Relaxed surfaces of TiCuAg2 (P4/nmm)

Miller indices refer to the conventional cell with roughly a = 3.0 Å, c = 13.9 Å. A slab's termination, or an adsorbate's site, needn't be the most stable one. Unless it was free, the lattice is the bulk crystal's, which may come from another functional.

A (110) slab (20 Ag, 10 Cu and 10 Ti atoms), relaxed in r2SCAN:
40
Lattice="4.2511 0 0 0 13.9644 0 0 0 23.2023" pbc="T T F"
Ti 0 0.945 7.421
Cu 2.126 2.396 7.435
Ag 0 4.045 7.379
Ag 2.126 6.007 7.415
Ag 0 7.957 7.415
Ag 2.126 9.92 7.379
Cu 0 11.568 7.435
Ti 2.126 13.02 7.421
Ti 2.126 0.884 9.458
Cu 0 2.426 9.48
Ag 2.126 4.069 9.487
Ag 0 6.02 9.477
Ag 2.126 7.945 9.477
Ag 0 9.895 9.487
Cu 2.126 11.538 9.48
Ti 0 13.08 9.458
Ti 0 0.889 11.601
Cu 2.126 2.421 11.601
Ag 0 4.068 11.601
Ag 2.126 6.023 11.601
Ag 0 7.942 11.601
Ag 2.126 9.896 11.601
Cu 0 11.543 11.601
Ti 2.126 13.075 11.601
Ti 2.126 0.884 13.744
Cu 0 2.426 13.723
Ag 2.126 4.069 13.715
Ag 0 6.02 13.725
Ag 2.126 7.945 13.725
Ag 0 9.895 13.715
Cu 2.126 11.538 13.723
Ti 0 13.08 13.744
Ti 0 0.945 15.781
Cu 2.126 2.396 15.767
Ag 0 4.045 15.823
Ag 2.126 6.007 15.787
Ag 0 7.957 15.787
Ag 2.126 9.92 15.823
Cu 0 11.568 15.767
Ti 2.126 13.02 15.781

A (110) slab with O added as an adsorbate (40 Ag, 20 Cu, 1 O and 20 Ti atoms), relaxed in r2SCAN with the first 48 atoms held:
81
Lattice="8.5023 0 0 0 13.9644 0 0 0 23.2023" pbc="T T F"
Ag 0 4.045 6.129
Ag 4.251 4.045 6.129
Ag 2.126 9.92 6.129
Ag 6.377 9.92 6.129
Ti 0 0.945 6.171
Ti 4.251 0.945 6.171
Cu 2.126 2.396 6.185
Cu 6.377 2.396 6.185
Ag 2.126 6.007 6.165
Ag 6.377 6.007 6.165
Ag 0 7.957 6.165
Ag 4.251 7.957 6.165
Cu 0 11.568 6.185
Cu 4.251 11.568 6.185
Ti 2.126 13.02 6.171
Ti 6.377 13.02 6.171
Ti 2.126 0.884 8.208
Ti 6.377 0.884 8.208
Cu 0 2.426 8.23
Cu 4.251 2.426 8.23
Ag 2.126 4.069 8.237
Ag 6.377 4.069 8.237
Ag 0 6.02 8.227
Ag 4.251 6.02 8.227
Ag 2.126 7.945 8.227
Ag 6.377 7.945 8.227
Ag 0 9.895 8.237
Ag 4.251 9.895 8.237
Cu 2.126 11.538 8.23
Cu 6.377 11.538 8.23
Ti 0 13.08 8.208
Ti 4.251 13.08 8.208
Ti 0 0.889 10.351
Ti 4.251 0.889 10.351
Cu 2.126 2.421 10.351
Cu 6.377 2.421 10.351
Ag 0 4.068 10.351
Ag 4.251 4.068 10.351
Ag 2.126 6.023 10.351
Ag 6.377 6.023 10.351
Ag 0 7.942 10.351
Ag 4.251 7.942 10.351
Ag 2.126 9.896 10.351
Ag 6.377 9.896 10.351
Cu 0 11.543 10.351
Cu 4.251 11.543 10.351
Ti 2.126 13.075 10.351
Ti 6.377 13.075 10.351
Ag 0 9.807 12.262
Cu 0 2.462 12.357
Ag 4.251 6.024 12.44
Ti 0 13.084 12.449
Ag 2.126 4.092 12.454
Ag 6.377 4.092 12.454
Ag 0 6.093 12.479
Ag 2.166 7.977 12.488
Ag 6.336 7.977 12.488
Ag 4.251 9.971 12.52
Cu 2.085 11.56 12.515
Cu 6.417 11.56 12.515
Ti 4.251 13.022 12.539
Ti 2.131 0.844 12.558
Ti 6.371 0.844 12.558
Cu 4.251 2.394 12.575
Cu 0 11.101 14.34
Ti 0 1.284 14.543
Cu 2.263 2.469 14.497
Cu 6.239 2.469 14.497
Ag 0 4.094 14.519
Ag 2.053 6.061 14.535
Ag 6.45 6.061 14.535
Ag 4.251 7.867 14.549
Ag 0 8.164 14.525
Ti 4.251 0.741 14.597
Ag 4.251 4.192 14.579
Ag 2.327 9.967 14.631
Ag 6.175 9.967 14.631
Cu 4.251 11.89 14.738
Ti 1.683 13.001 14.711
Ti 6.82 13.001 14.711
O 0 13.686 15.554

A (110) slab with O added as an adsorbate (40 Ag, 20 Cu, 1 O and 20 Ti atoms), relaxed in r2SCAN with the first 48 atoms held:
81
Lattice="8.5023 0 0 0 13.9644 0 0 0 23.2023" pbc="T T F"
Ag 0 4.045 6.129
Ag 4.251 4.045 6.129
Ag 2.126 9.92 6.129
Ag 6.377 9.92 6.129
Ti 0 0.945 6.171
Ti 4.251 0.945 6.171
Cu 2.126 2.396 6.185
Cu 6.377 2.396 6.185
Ag 2.126 6.007 6.165
Ag 6.377 6.007 6.165
Ag 0 7.957 6.165
Ag 4.251 7.957 6.165
Cu 0 11.568 6.185
Cu 4.251 11.568 6.185
Ti 2.126 13.02 6.171
Ti 6.377 13.02 6.171
Ti 2.126 0.884 8.208
Ti 6.377 0.884 8.208
Cu 0 2.426 8.23
Cu 4.251 2.426 8.23
Ag 2.126 4.069 8.237
Ag 6.377 4.069 8.237
Ag 0 6.02 8.227
Ag 4.251 6.02 8.227
Ag 2.126 7.945 8.227
Ag 6.377 7.945 8.227
Ag 0 9.895 8.237
Ag 4.251 9.895 8.237
Cu 2.126 11.538 8.23
Cu 6.377 11.538 8.23
Ti 0 13.08 8.208
Ti 4.251 13.08 8.208
Ti 0 0.889 10.351
Ti 4.251 0.889 10.351
Cu 2.126 2.421 10.351
Cu 6.377 2.421 10.351
Ag 0 4.068 10.351
Ag 4.251 4.068 10.351
Ag 2.126 6.023 10.351
Ag 6.377 6.023 10.351
Ag 0 7.942 10.351
Ag 4.251 7.942 10.351
Ag 2.126 9.896 10.351
Ag 6.377 9.896 10.351
Cu 0 11.543 10.351
Cu 4.251 11.543 10.351
Ti 2.126 13.075 10.351
Ti 6.377 13.075 10.351
Ag 2.118 4.145 12.356
Ag 0.007 9.819 12.357
Ti 2.14 0.831 12.532
Ti 6.371 0.917 12.503
Cu 0.046 2.407 12.453
Cu 4.225 2.431 12.499
Ag 6.391 4.03 12.499
Ag 4.28 6.007 12.462
Ag 8.479 6.043 12.482
Ag 2.149 7.922 12.482
Ag 6.348 7.957 12.462
Ag 4.237 9.935 12.499
Cu 6.404 11.535 12.499
Cu 2.079 11.556 12.452
Ti 4.256 13.047 12.503
Ti 8.489 13.135 12.532
Cu 2.205 2.627 14.369
Cu 8.425 11.339 14.369
Ti 4.177 0.868 14.531
Ag 2.099 5.937 14.525
Ag 6.417 6.069 14.539
Ag 4.212 7.895 14.538
Ag 0.028 8.026 14.525
Ti 6.451 13.098 14.531
Cu 6.352 2.28 14.591
Ag 8.438 4.034 14.555
Ag 4.356 4.089 14.581
Ag 2.191 9.931 14.555
Ag 6.274 9.875 14.58
Cu 4.278 11.683 14.592
Ti 0.18 1.057 14.721
Ti 1.949 12.907 14.72
O 1.065 0 15.914

A (110) slab (40 Ag, 20 Cu and 20 Ti atoms), relaxed in r2SCAN with the first 48 atoms held:
80
Lattice="8.5023 0 0 0 13.9644 0 0 0 23.2023" pbc="T T F"
Ag 0 4.045 6.129
Ag 4.251 4.045 6.129
Ag 2.126 9.92 6.129
Ag 6.377 9.92 6.129
Ti 0 0.945 6.171
Ti 4.251 0.945 6.171
Cu 2.126 2.396 6.185
Cu 6.377 2.396 6.185
Ag 2.126 6.007 6.165
Ag 6.377 6.007 6.165
Ag 0 7.957 6.165
Ag 4.251 7.957 6.165
Cu 0 11.568 6.185
Cu 4.251 11.568 6.185
Ti 2.126 13.02 6.171
Ti 6.377 13.02 6.171
Ti 2.126 0.884 8.208
Ti 6.377 0.884 8.208
Cu 0 2.426 8.23
Cu 4.251 2.426 8.23
Ag 2.126 4.069 8.237
Ag 6.377 4.069 8.237
Ag 0 6.02 8.227
Ag 4.251 6.02 8.227
Ag 2.126 7.945 8.227
Ag 6.377 7.945 8.227
Ag 0 9.895 8.237
Ag 4.251 9.895 8.237
Cu 2.126 11.538 8.23
Cu 6.377 11.538 8.23
Ti 0 13.08 8.208
Ti 4.251 13.08 8.208
Ti 0 0.889 10.351
Ti 4.251 0.889 10.351
Cu 2.126 2.421 10.351
Cu 6.377 2.421 10.351
Ag 0 4.068 10.351
Ag 4.251 4.068 10.351
Ag 2.126 6.023 10.351
Ag 6.377 6.023 10.351
Ag 0 7.942 10.351
Ag 4.251 7.942 10.351
Ag 2.126 9.896 10.351
Ag 6.377 9.896 10.351
Cu 0 11.543 10.351
Cu 4.251 11.543 10.351
Ti 2.126 13.075 10.351
Ti 6.377 13.075 10.351
Ti 2.125 0.884 12.494
Ti 6.377 0.884 12.494
Cu 0 2.421 12.47
Cu 4.251 2.422 12.467
Ag 2.126 4.066 12.472
Ag 6.377 4.066 12.472
Ag 0 6.019 12.472
Ag 4.251 6.019 12.472
Ag 2.126 7.945 12.472
Ag 6.377 7.945 12.472
Ag 0 9.899 12.473
Ag 4.251 9.899 12.472
Cu 2.127 11.543 12.469
Cu 6.376 11.543 12.469
Ti 0 13.081 12.493
Ti 4.251 13.081 12.495
Ti 0 0.941 14.533
Ti 4.251 0.945 14.529
Cu 2.124 2.389 14.522
Cu 6.378 2.389 14.522
Ag 2.126 6.008 14.535
Ag 6.376 6.008 14.535
Ag 0 7.955 14.535
Ag 4.251 7.957 14.535
Cu 0 11.576 14.522
Cu 4.251 11.576 14.521
Ti 2.123 13.021 14.532
Ti 6.38 13.021 14.532
Ag 0 4.046 14.568
Ag 4.251 4.043 14.567
Ag 2.125 9.92 14.567
Ag 6.377 9.92 14.567
